Relaxed structures: Pm-3m PbTiO3(100) on F-43m CdSe(100)

5 cells of PbTiO3(100) on 4 of CdSe(100), with [02-1] along [01-1]; the film is strained by −1.7% and −1.7% in the plane and +3.8% along its normal. The learned potential PET-MAD placed the film on the substrate, for up to three pairs of terminations. DFT then relaxed up to 6 Å on each side of the interface, with the rest of the substrate held and the rest of the film rigid, and the same atoms of each slab alone.

The interface (32 Cd, 75 O, 25 Pb, 32 Se and 25 Ti atoms), relaxed in r2SCAN+rVV10:
189
Lattice="0 8.6421 0 -8.6421 0 0 0 0 57.6" pbc="T T F"
Se -6.499 4.314 6.754
Se -2.178 8.635 6.754
Cd -2.158 1.644 8.627
Cd -6.486 2.676 8.638
Cd -6.479 5.965 8.627
Cd -2.165 6.997 8.638
Se -4.322 2.162 10.084
Se -0.007 2.163 10.091
Se -4.329 6.485 10.091
Se -0.001 6.483 10.084
Cd -8.619 0.001 11.631
Cd -4.342 0.005 11.634
Cd -4.298 4.322 11.631
Cd -0.021 4.327 11.634
Se -6.482 0 13.152
Se -2.16 0 13.152
Se -6.482 4.321 13.152
Se -2.16 4.321 13.152
Cd -6.482 2.16 14.68
Cd -2.16 2.16 14.68
Cd -6.482 6.482 14.68
Cd -2.16 6.482 14.68
Se -4.321 2.16 16.208
Se 0 2.16 16.208
Se -4.321 6.482 16.208
Se 0 6.482 16.208
Cd -4.321 0 17.735
Cd 0 0 17.735
Cd -4.321 4.321 17.735
Cd 0 4.321 17.735
Se -6.482 0 19.263
Se -2.16 0 19.263
Se -6.482 4.321 19.263
Se -2.16 4.321 19.263
Cd -6.482 2.16 20.791
Cd -2.16 2.16 20.791
Cd -6.482 6.482 20.791
Cd -2.16 6.482 20.791
Se -4.321 2.16 22.319
Se 0 2.16 22.319
Se -4.321 6.482 22.319
Se 0 6.482 22.319
Cd -4.321 0 23.846
Cd 0 0 23.846
Cd -4.321 4.321 23.846
Cd 0 4.321 23.846
Se -6.482 0 25.374
Se -2.16 0 25.374
Se -6.482 4.321 25.374
Se -2.16 4.321 25.374
Cd -1.619 6.502 26.699
Cd -6.173 6.446 26.766
Cd -2.41 2.132 27.018
Cd -6.662 2.17 26.992
Se -3.914 6.799 28.092
Se -0.221 2.475 28.441
Se -8.26 6.317 28.395
Se -4.579 2.001 28.629
Se -3.322 5.416 29.966
Cd -4.918 8.367 29.962
Cd -0.829 4.6 30.055
Se -7.551 7.717 30.262
Cd -8.2 1.621 30.874
Cd -4.777 3.417 30.944
O -0.351 3.543 31.903
O -6.453 2.466 32.047
O -4.705 7.877 32.113
O -3.82 1.841 32.346
O -5.635 5.104 32.299
O -1.154 0.969 32.354
O -2.958 4.394 32.374
O -7.271 0.007 32.645
Ti -3.799 6.148 32.62
O -2.142 7.02 32.551
Ti -5.59 0.839 32.739
Ti -2.151 2.595 32.663
Ti -7.338 4.461 32.678
O -8.255 6.04 32.7
Ti -0.463 7.796 32.769
O -2.049 2.649 34.437
O -7.308 4.195 34.45
O -3.947 6.133 34.413
O -5.51 0.916 34.513
O -0.46 7.88 34.564
Pb -4.728 3.547 34.834
Pb -1.281 5.245 34.8
Pb -6.485 6.954 34.819
Pb -2.982 0.027 34.855
Pb -8.19 1.736 34.852
O -7.312 0.032 36.508
O -1.272 0.909 36.539
O -3.849 1.774 36.519
O -6.448 2.625 36.537
O -0.405 3.493 36.532
O -3.012 4.362 36.482
O -5.596 5.213 36.492
O -8.186 6.077 36.471
O -2.146 6.947 36.504
O -4.725 7.813 36.527
Ti -5.573 0.914 36.806
Ti -2.131 2.644 36.812
Ti -7.326 4.345 36.805
Ti -3.873 6.098 36.809
Ti -0.402 7.819 36.799
O -5.595 0.902 38.608
O -2.138 2.631 38.608
O -7.323 4.359 38.608
O -3.866 6.087 38.608
O -0.41 7.816 38.608
Pb -2.981 0.05 38.974
Pb -8.166 1.779 38.974
Pb -4.709 3.507 38.974
Pb -1.252 5.236 38.974
Pb -6.438 6.964 38.974
O -7.321 0.043 40.614
O -1.279 0.904 40.611
O -3.864 1.772 40.614
O -6.464 2.632 40.611
O -0.407 3.5 40.614
O -3.007 4.361 40.611
O -5.593 5.228 40.614
O -8.193 6.089 40.611
O -2.136 6.957 40.614
O -4.736 7.817 40.611
Ti -5.58 0.913 40.896
Ti -2.123 2.642 40.896
Ti -7.308 4.37 40.896
Ti -3.851 6.098 40.896
Ti -0.394 7.827 40.896
O -5.595 0.902 42.687
O -2.138 2.631 42.687
O -7.323 4.359 42.687
O -3.866 6.087 42.687
O -0.41 7.816 42.687
Pb -2.981 0.05 43.052
Pb -8.166 1.779 43.052
Pb -4.709 3.507 43.052
Pb -1.252 5.236 43.052
Pb -6.438 6.964 43.052
O -7.321 0.043 44.692
O -1.279 0.904 44.689
O -3.864 1.772 44.692
O -6.464 2.632 44.689
O -0.407 3.5 44.692
O -3.007 4.361 44.689
O -5.593 5.228 44.692
O -8.193 6.089 44.689
O -2.136 6.957 44.692
O -4.736 7.817 44.689
Ti -5.58 0.913 44.974
Ti -2.123 2.642 44.974
Ti -7.308 4.37 44.974
Ti -3.851 6.098 44.974
Ti -0.394 7.827 44.974
O -5.628 0.904 46.832
O -2.171 2.633 46.832
O -7.357 4.361 46.832
O -3.9 6.09 46.832
O -0.443 7.818 46.832
Pb -2.886 0.061 46.992
Pb -8.072 1.789 46.992
Pb -4.615 3.518 46.992
Pb -1.158 5.246 46.992
Pb -6.343 6.975 46.992
O -7.342 0.056 48.799
O -3.885 1.784 48.799
O -0.428 3.513 48.799
O -5.614 5.241 48.799
O -2.157 6.97 48.799
O -1.362 0.868 48.885
O -6.547 2.596 48.885
O -3.091 4.325 48.885
O -8.276 6.053 48.885
O -4.819 7.781 48.885
Ti -5.524 0.937 48.95
Ti -2.067 2.666 48.95
Ti -7.252 4.394 48.95
Ti -3.795 6.123 48.95
Ti -0.339 7.851 48.95
O -5.702 0.857 50.834
O -2.245 2.586 50.834
O -7.431 4.314 50.834
O -3.974 6.042 50.834
O -0.517 7.771 50.834
Pb -2.615 0.22 50.883
Pb -7.801 1.948 50.883
Pb -4.344 3.677 50.883
Pb -0.887 5.405 50.883
Pb -6.072 7.134 50.883

The strained slab of Pm-3m PbTiO3(100) alone (75 O, 25 Pb and 25 Ti atoms), relaxed in r2SCAN+rVV10:
125
Lattice="0 8.6421 0 -8.6421 0 0 0 0 32" pbc="T T F"
O -7.333 0.028 6.833
O -1.288 0.891 6.835
O -3.876 1.756 6.833
O -6.474 2.62 6.836
O -0.419 3.485 6.833
O -3.017 4.348 6.834
O -5.604 5.214 6.833
O -8.202 6.077 6.834
O -2.148 6.942 6.834
O -4.745 7.805 6.835
Ti -5.591 0.909 7.066
Ti -2.135 2.637 7.065
Ti -7.32 4.365 7.065
Ti -3.863 6.094 7.065
Ti -0.405 7.822 7.065
O -5.601 0.899 8.878
O -2.146 2.627 8.878
O -7.33 4.357 8.878
O -3.874 6.084 8.878
O -0.416 7.812 8.878
Pb -2.983 0.056 9.075
Pb -8.169 1.785 9.074
Pb -4.712 3.513 9.074
Pb -1.255 5.241 9.075
Pb -6.44 6.97 9.075
O -7.322 0.04 10.863
O -1.281 0.901 10.862
O -3.865 1.768 10.862
O -6.466 2.631 10.862
O -0.408 3.497 10.862
O -3.009 4.358 10.863
O -5.594 5.226 10.863
O -8.195 6.087 10.863
O -2.137 6.954 10.862
O -4.737 7.816 10.863
Ti -5.585 0.911 11.067
Ti -2.129 2.64 11.068
Ti -7.314 4.368 11.067
Ti -3.857 6.097 11.067
Ti -0.4 7.825 11.067
O -5.589 0.911 12.909
O -2.132 2.64 12.909
O -7.318 4.368 12.909
O -3.861 6.097 12.909
O -0.404 7.825 12.909
Pb -2.975 0.06 13.274
Pb -8.16 1.788 13.274
Pb -4.704 3.516 13.274
Pb -1.247 5.245 13.274
Pb -6.432 6.973 13.274
O -7.315 0.052 14.914
O -1.273 0.913 14.911
O -3.858 1.781 14.914
O -6.458 2.642 14.911
O -0.401 3.509 14.914
O -3.001 4.37 14.911
O -5.587 5.238 14.914
O -8.187 6.098 14.911
O -2.13 6.966 14.914
O -4.73 7.827 14.911
Ti -5.574 0.923 15.196
Ti -2.117 2.651 15.196
Ti -7.302 4.38 15.196
Ti -3.845 6.108 15.196
Ti -0.389 7.836 15.196
O -5.589 0.911 16.987
O -2.132 2.64 16.987
O -7.318 4.368 16.987
O -3.861 6.097 16.987
O -0.404 7.825 16.987
Pb -2.975 0.06 17.353
Pb -8.16 1.788 17.353
Pb -4.704 3.516 17.353
Pb -1.247 5.245 17.353
Pb -6.432 6.973 17.353
O -7.315 0.052 18.993
O -1.273 0.913 18.99
O -3.858 1.781 18.993
O -6.458 2.642 18.99
O -0.401 3.509 18.993
O -3.001 4.37 18.99
O -5.587 5.238 18.993
O -8.187 6.098 18.99
O -2.13 6.966 18.993
O -4.73 7.827 18.99
Ti -5.574 0.923 19.275
Ti -2.117 2.651 19.275
Ti -7.302 4.38 19.275
Ti -3.845 6.108 19.275
Ti -0.389 7.836 19.275
O -5.622 0.914 21.133
O -2.166 2.642 21.133
O -7.351 4.371 21.133
O -3.894 6.099 21.133
O -0.437 7.827 21.133
Pb -2.881 0.07 21.292
Pb -8.066 1.799 21.292
Pb -4.609 3.527 21.292
Pb -1.152 5.255 21.292
Pb -6.337 6.984 21.292
O -7.336 0.065 23.099
O -3.88 1.794 23.099
O -0.423 3.522 23.099
O -5.608 5.25 23.099
O -2.151 6.979 23.099
O -1.356 0.877 23.186
O -6.542 2.606 23.186
O -3.085 4.334 23.186
O -8.27 6.062 23.186
O -4.813 7.791 23.186
Ti -5.518 0.947 23.251
Ti -2.061 2.675 23.251
Ti -7.246 4.404 23.251
Ti -3.79 6.132 23.251
Ti -0.333 7.86 23.251
O -5.696 0.866 25.134
O -2.239 2.595 25.134
O -7.425 4.323 25.134
O -3.968 6.052 25.134
O -0.511 7.78 25.134
Pb -2.61 0.229 25.183
Pb -7.795 1.958 25.183
Pb -4.338 3.686 25.183
Pb -0.881 5.415 25.183
Pb -6.066 7.143 25.183

The interface (32 Cd, 75 O, 25 Pb, 32 Se and 25 Ti atoms), relaxed in r2SCAN+rVV10:
189
Lattice="0 8.6421 0 -8.6421 0 0 0 0 56" pbc="T T F"
Cd -4.329 4.314 6.667
Cd -0.008 8.635 6.667
Se -2.452 -0.001 6.785
Se -6.773 4.32 6.785
Se -1.885 4.318 6.785
Se -6.206 8.639 6.785
Cd -6.486 2.158 8.341
Cd -2.165 2.159 8.345
Cd -6.486 6.48 8.345
Cd -2.165 6.479 8.341
Se -0.004 2.148 9.892
Se -4.327 2.174 9.892
Se -4.325 6.469 9.892
Se -0.006 6.495 9.892
Cd -4.321 0 11.409
Cd 0 0 11.409
Cd -4.321 4.321 11.409
Cd 0 4.321 11.409
Se -6.482 0 12.937
Se -2.16 0 12.937
Se -6.482 4.321 12.937
Se -2.16 4.321 12.937
Cd -6.482 2.16 14.464
Cd -2.16 2.16 14.464
Cd -6.482 6.482 14.464
Cd -2.16 6.482 14.464
Se -4.321 2.16 15.992
Se 0 2.16 15.992
Se -4.321 6.482 15.992
Se 0 6.482 15.992
Cd -4.321 0 17.52
Cd 0 0 17.52
Cd -4.321 4.321 17.52
Cd 0 4.321 17.52
Se -6.482 0 19.047
Se -2.16 0 19.047
Se -6.482 4.321 19.047
Se -2.16 4.321 19.047
Cd -6.482 2.16 20.575
Cd -2.16 2.16 20.575
Cd -6.482 6.482 20.575
Cd -2.16 6.482 20.575
Se -4.321 2.16 22.103
Se 0 2.16 22.103
Se -4.321 6.482 22.103
Se 0 6.482 22.103
Cd -4.321 0 23.631
Cd 0 0 23.631
Cd -4.321 4.321 23.631
Cd 0 4.321 23.631
Se -6.483 4.411 25.115
Se -2.154 4.479 25.116
Se -2.167 8.486 25.115
Se -6.479 8.555 25.115
Cd -2.154 2.161 26.384
Cd -6.476 2.161 26.544
Cd -6.476 6.483 26.885
Cd -2.158 6.483 27.018
Se -4.276 2.921 27.75
Se -0.034 1.409 27.755
Se -8.596 5.784 28.255
Se -4.359 7.19 28.256
Cd -3.891 1.125 29.539
Cd -0.421 3.214 29.537
O -2.153 2.167 30.588
O -5.627 0.467 30.898
O -7.328 3.877 30.896
O -8.243 1.367 31.047
O -4.706 2.974 31.037
O -1.281 4.664 30.969
O -3.031 8.316 30.972
O -3.849 5.637 31.148
O -6.476 6.492 31.082
O -0.465 7.345 31.141
Ti -8.159 5.668 31.214
Ti -4.796 7.312 31.217
Ti -1.226 0.387 31.262
Ti -6.477 2.17 31.28
Ti -3.086 3.953 31.263
O -8.202 5.565 33.034
O -4.757 7.418 33.038
O -1.349 0.513 33.056
O -6.474 2.173 33.074
O -2.965 3.824 33.056
Pb -3.882 1.275 33.314
Pb -0.421 3.069 33.313
Pb -5.628 4.783 33.302
Pb -2.152 6.494 33.257
Pb -7.319 8.203 33.297
O -3.892 5.623 35.011
O -6.478 6.492 35.021
O -0.424 7.358 35.011
O -5.613 0.441 35.059
O -8.205 1.306 35.054
O -2.16 2.169 35.089
O -4.749 3.038 35.055
O -7.346 3.899 35.058
O -1.293 4.768 35.052
O -3.02 8.216 35.051
Ti -1.281 0.452 35.269
Ti -6.471 2.172 35.273
Ti -3.02 3.893 35.269
Ti -8.21 5.631 35.269
Ti -4.734 7.357 35.269
O -1.293 0.441 37.102
O -6.478 2.17 37.102
O -3.021 3.898 37.102
O -8.207 5.627 37.102
O -4.75 7.355 37.102
Pb -3.864 1.318 37.468
Pb -0.407 3.046 37.468
Pb -5.592 4.775 37.468
Pb -2.136 6.503 37.468
Pb -7.321 8.232 37.468
O -5.619 0.443 39.105
O -8.204 1.311 39.108
O -2.162 2.171 39.105
O -4.747 3.039 39.108
O -7.347 3.9 39.105
O -1.29 4.768 39.108
O -3.89 5.628 39.105
O -6.476 6.496 39.108
O -0.433 7.357 39.105
O -3.019 8.225 39.108
Ti -1.278 0.453 39.39
Ti -6.463 2.181 39.39
Ti -3.006 3.909 39.39
Ti -8.191 5.638 39.39
Ti -4.734 7.366 39.39
O -1.293 0.441 41.181
O -6.478 2.17 41.181
O -3.021 3.898 41.181
O -8.207 5.627 41.181
O -4.75 7.355 41.181
Pb -3.864 1.318 41.547
Pb -0.407 3.046 41.547
Pb -5.592 4.775 41.547
Pb -2.136 6.503 41.547
Pb -7.321 8.232 41.547
O -5.619 0.443 43.184
O -8.204 1.311 43.187
O -2.162 2.171 43.184
O -4.747 3.039 43.187
O -7.347 3.9 43.184
O -1.29 4.768 43.187
O -3.89 5.628 43.184
O -6.476 6.496 43.187
O -0.433 7.357 43.184
O -3.019 8.225 43.187
Ti -1.278 0.453 43.469
Ti -6.463 2.181 43.469
Ti -3.006 3.909 43.469
Ti -8.191 5.638 43.469
Ti -4.734 7.366 43.469
O -1.326 0.444 45.327
O -6.511 2.172 45.327
O -3.054 3.901 45.327
O -8.24 5.629 45.327
O -4.783 7.357 45.327
Pb -3.769 1.329 45.486
Pb -0.313 3.057 45.486
Pb -5.498 4.785 45.486
Pb -2.041 6.514 45.486
Pb -7.226 8.242 45.486
O -8.225 1.323 47.293
O -4.768 3.052 47.293
O -1.312 4.78 47.293
O -6.497 6.509 47.293
O -3.04 8.237 47.293
O -5.702 0.407 47.38
Ti -1.222 0.477 47.445
O -2.245 2.135 47.38
Ti -6.407 2.205 47.445
O -7.43 3.864 47.38
Ti -2.95 3.933 47.445
O -3.974 5.592 47.38
Ti -8.135 5.662 47.445
O -0.517 7.321 47.38
Ti -4.678 7.39 47.445
O -1.4 0.396 49.328
O -6.585 2.125 49.328
O -3.128 3.853 49.328
O -8.314 5.582 49.328
O -4.857 7.31 49.328
Pb -3.499 1.488 49.377
Pb -0.042 3.216 49.377
Pb -5.227 4.944 49.377
Pb -1.77 6.673 49.377
Pb -6.955 8.401 49.377

The interface (32 Cd, 75 O, 25 Pb, 32 Se and 25 Ti atoms), relaxed in r2SCAN+rVV10:
189
Lattice="0 8.6421 0 -8.6421 0 0 0 0 57.6" pbc="T T F"
Se -6.499 4.314 6.802
Se -2.178 8.635 6.802
Cd -2.158 1.644 8.676
Cd -6.486 2.676 8.687
Cd -6.479 5.965 8.676
Cd -2.165 6.997 8.687
Se -4.322 2.162 10.133
Se -0.007 2.163 10.139
Se -4.329 6.485 10.139
Se -0.001 6.483 10.133
Cd -8.619 0.001 11.68
Cd -4.342 0.005 11.682
Cd -4.298 4.322 11.68
Cd -0.021 4.327 11.682
Se -6.482 0 13.201
Se -2.16 0 13.201
Se -6.482 4.321 13.201
Se -2.16 4.321 13.201
Cd -6.482 2.16 14.728
Cd -2.16 2.16 14.728
Cd -6.482 6.482 14.728
Cd -2.16 6.482 14.728
Se -4.321 2.16 16.256
Se 0 2.16 16.256
Se -4.321 6.482 16.256
Se 0 6.482 16.256
Cd -4.321 0 17.784
Cd 0 0 17.784
Cd -4.321 4.321 17.784
Cd 0 4.321 17.784
Se -6.482 0 19.311
Se -2.16 0 19.311
Se -6.482 4.321 19.311
Se -2.16 4.321 19.311
Cd -6.482 2.16 20.839
Cd -2.16 2.16 20.839
Cd -6.482 6.482 20.839
Cd -2.16 6.482 20.839
Se -4.321 2.16 22.367
Se 0 2.16 22.367
Se -4.321 6.482 22.367
Se 0 6.482 22.367
Cd -4.321 0 23.895
Cd 0 0 23.895
Cd -4.321 4.321 23.895
Cd 0 4.321 23.895
Se -6.482 0 25.422
Se -2.16 0 25.422
Se -6.482 4.321 25.422
Se -2.16 4.321 25.422
Cd -6.254 6.489 26.904
Cd -2.101 6.469 26.925
Cd -6.493 2.172 27.012
Cd -2.272 2.183 26.966
Se -8.496 5.71 28.11
Se -0.107 1.833 28.534
Se -4.188 6.998 28.477
Se -4.359 2.679 28.624
Cd -8.505 7.995 29.386
Cd -4.482 5.029 30.151
Cd -4.023 0.74 30.349
Cd -0.136 3.721 30.394
Se -1.385 6.133 30.83
Se -6.25 7.852 30.822
O -3.083 1.196 32.247
O -4.891 4.501 32.176
O -8.323 2.826 32.335
O -6.891 8.151 32.489
Pb -0.767 0.541 32.642
O -1.643 6.474 32.581
Pb -6.061 2.221 32.661
Pb -2.672 3.57 32.693
Pb -7.468 5.552 32.881
Pb -3.997 7.173 32.929
O -1.503 2.017 34.391
O -4.08 2.91 34.416
O -6.666 3.754 34.372
O -5.831 6.332 34.416
O -4.943 0.282 34.452
O -7.544 1.203 34.489
O -0.613 4.649 34.452
O -3.264 5.494 34.512
O -8.396 7.202 34.549
O -2.373 8.099 34.513
Ti -3.282 1.147 34.749
Ti -8.476 2.938 34.701
Ti -1.459 6.363 34.747
Ti -6.721 8.163 34.732
Ti -4.948 4.638 34.789
O -3.251 1.199 36.542
O -8.446 2.925 36.513
O -6.679 8.113 36.539
O -4.995 4.618 36.565
O -1.51 6.348 36.558
Pb -0.648 0.334 36.899
Pb -5.862 2.053 36.927
Pb -2.361 3.791 36.928
Pb -7.577 5.538 36.923
Pb -4.095 7.252 36.929
O -4.976 0.325 38.586
O -7.577 1.186 38.583
O -1.52 2.053 38.586
O -4.12 2.914 38.583
O -6.705 3.782 38.586
O -0.663 4.643 38.583
O -3.248 5.51 38.586
O -5.848 6.371 38.583
O -8.433 7.239 38.586
O -2.391 8.099 38.583
Ti -3.235 1.195 38.868
Ti -8.421 2.924 38.868
Ti -4.964 4.652 38.868
Ti -1.507 6.38 38.868
Ti -6.692 8.109 38.868
O -3.251 1.184 40.659
O -8.436 2.912 40.659
O -4.979 4.641 40.659
O -1.522 6.369 40.659
O -6.707 8.098 40.659
Pb -0.636 0.332 41.025
Pb -5.822 2.06 41.025
Pb -2.365 3.789 41.025
Pb -7.55 5.517 41.025
Pb -4.093 7.246 41.025
O -4.976 0.325 42.665
O -7.577 1.186 42.662
O -1.52 2.053 42.665
O -4.12 2.914 42.662
O -6.705 3.782 42.665
O -0.663 4.643 42.662
O -3.248 5.51 42.665
O -5.848 6.371 42.662
O -8.433 7.239 42.665
O -2.391 8.099 42.662
Ti -3.235 1.195 42.947
Ti -8.421 2.924 42.947
Ti -4.964 4.652 42.947
Ti -1.507 6.38 42.947
Ti -6.692 8.109 42.947
O -3.251 1.184 44.738
O -8.436 2.912 44.738
O -4.979 4.641 44.738
O -1.522 6.369 44.738
O -6.707 8.098 44.738
Pb -0.636 0.332 45.104
Pb -5.822 2.06 45.104
Pb -2.365 3.789 45.104
Pb -7.55 5.517 45.104
Pb -4.093 7.246 45.104
O -4.972 0.325 46.767
O -7.566 1.186 46.764
O -1.515 2.053 46.767
O -4.109 2.915 46.764
O -6.7 3.781 46.767
O -0.653 4.643 46.764
O -3.243 5.51 46.767
O -5.838 6.372 46.764
O -8.429 7.238 46.767
O -2.381 8.1 46.764
Ti -3.241 1.19 46.876
Ti -8.426 2.919 46.876
Ti -4.97 4.647 46.876
Ti -1.513 6.376 46.876
Ti -6.698 8.104 46.876
O -3.242 1.187 48.836
O -8.427 2.915 48.836
O -4.97 4.644 48.836
O -1.513 6.372 48.836
O -6.698 8.101 48.836
Pb -0.648 0.331 49.064
Pb -5.833 2.059 49.064
Pb -2.377 3.788 49.064
Pb -7.562 5.516 49.064
Pb -4.105 7.245 49.064
Ti -3.244 1.196 50.703
Ti -8.429 2.925 50.703
Ti -4.972 4.653 50.703
Ti -1.515 6.382 50.703
Ti -6.701 8.11 50.703
O -4.97 0.324 50.83
O -7.563 1.188 50.828
O -1.513 2.052 50.83
O -4.106 2.916 50.828
O -6.698 3.78 50.83
O -0.65 4.645 50.828
O -3.242 5.509 50.83
O -5.835 6.373 50.828
O -8.427 7.237 50.83
O -2.378 8.101 50.828

The strained slab of Pm-3m PbTiO3(100) alone (75 O, 25 Pb and 25 Ti atoms), relaxed in r2SCAN+rVV10:
125
Lattice="0 8.6421 0 -8.6421 0 0 0 0 32" pbc="T T F"
O -2.735 1.034 6.944
O -4.934 4.274 6.905
O -1.307 7.056 6.929
Pb -6.12 2.166 7.026
O -8.447 2.44 6.992
Pb -2.65 3.679 7.002
Pb -7.777 6.024 6.973
Pb -3.719 7.476 7.014
O -7.322 8.284 6.978
Pb -0.663 0.488 7.271
O -3.202 5.508 8.534
O -4.959 0.364 8.604
O -5.855 6.385 8.577
O -0.72 4.582 8.671
O -3.839 2.928 8.842
O -6.662 3.639 8.796
Ti -5.003 4.75 8.764
Ti -3.257 1.197 9.102
O -1.351 1.741 9.05
Ti -8.447 3 9.056
Ti -1.522 6.379 9.099
O -8.387 7.104 9.076
O -2.55 7.971 9.057
Ti -6.67 8.184 9.061
O -7.478 1.176 9.155
O -4.941 4.655 10.754
O -3.315 1.176 10.931
O -8.432 2.997 10.911
O -1.577 6.232 10.906
O -6.55 7.997 10.892
Pb -0.628 0.451 11.143
Pb -5.858 2.216 11.1
Pb -2.474 3.841 11.142
Pb -7.525 5.595 11.148
Pb -4.106 7.271 11.178
O -4.971 0.331 12.892
O -7.571 1.192 12.889
O -1.514 2.06 12.892
O -4.114 2.921 12.889
O -6.699 3.788 12.892
O -0.657 4.649 12.889
O -3.242 5.517 12.892
O -5.842 6.377 12.889
O -8.428 7.245 12.892
O -2.385 8.106 12.889
Ti -3.229 1.202 13.174
Ti -8.415 2.93 13.174
Ti -4.958 4.659 13.174
Ti -1.501 6.387 13.174
Ti -6.686 8.115 13.174
O -3.245 1.19 14.965
O -8.43 2.919 14.965
O -4.973 4.647 14.965
O -1.516 6.376 14.965
O -6.702 8.104 14.965
Pb -0.631 0.339 15.33
Pb -5.816 2.067 15.33
Pb -2.359 3.795 15.33
Pb -7.545 5.524 15.33
Pb -4.088 7.252 15.33
O -4.971 0.331 16.971
O -7.571 1.192 16.967
O -1.514 2.06 16.971
O -4.114 2.921 16.967
O -6.699 3.788 16.971
O -0.657 4.649 16.967
O -3.242 5.517 16.971
O -5.842 6.377 16.967
O -8.428 7.245 16.971
O -2.385 8.106 16.967
Ti -3.229 1.202 17.253
Ti -8.415 2.93 17.253
Ti -4.958 4.659 17.253
Ti -1.501 6.387 17.253
Ti -6.686 8.115 17.253
O -3.245 1.19 19.044
O -8.43 2.919 19.044
O -4.973 4.647 19.044
O -1.516 6.376 19.044
O -6.702 8.104 19.044
Pb -0.631 0.339 19.409
Pb -5.816 2.067 19.409
Pb -2.359 3.795 19.409
Pb -7.545 5.524 19.409
Pb -4.088 7.252 19.409
O -4.966 0.331 21.072
O -7.561 1.193 21.069
O -1.509 2.06 21.072
O -4.104 2.921 21.069
O -6.694 3.788 21.072
O -0.647 4.65 21.069
O -3.238 5.516 21.072
O -5.832 6.378 21.069
O -8.423 7.245 21.072
O -2.375 8.107 21.069
Ti -3.235 1.197 21.181
Ti -8.421 2.925 21.181
Ti -4.964 4.654 21.181
Ti -1.507 6.382 21.181
Ti -6.692 8.111 21.181
O -3.236 1.193 23.142
O -8.421 2.922 23.142
O -4.964 4.65 23.142
O -1.507 6.379 23.142
O -6.693 8.107 23.142
Pb -0.643 0.338 23.369
Pb -5.828 2.066 23.369
Pb -2.371 3.794 23.369
Pb -7.556 5.523 23.369
Pb -4.099 7.251 23.369
Ti -3.238 1.203 25.009
Ti -8.423 2.931 25.009
Ti -4.967 4.66 25.009
Ti -1.51 6.388 25.009
Ti -6.695 8.117 25.009
O -4.964 0.33 25.136
O -7.558 1.194 25.133
O -1.507 2.058 25.136
O -4.101 2.923 25.133
O -6.693 3.787 25.136
O -0.644 4.651 25.133
O -3.236 5.515 25.136
O -5.829 6.38 25.133
O -8.421 7.244 25.136
O -2.372 8.108 25.133
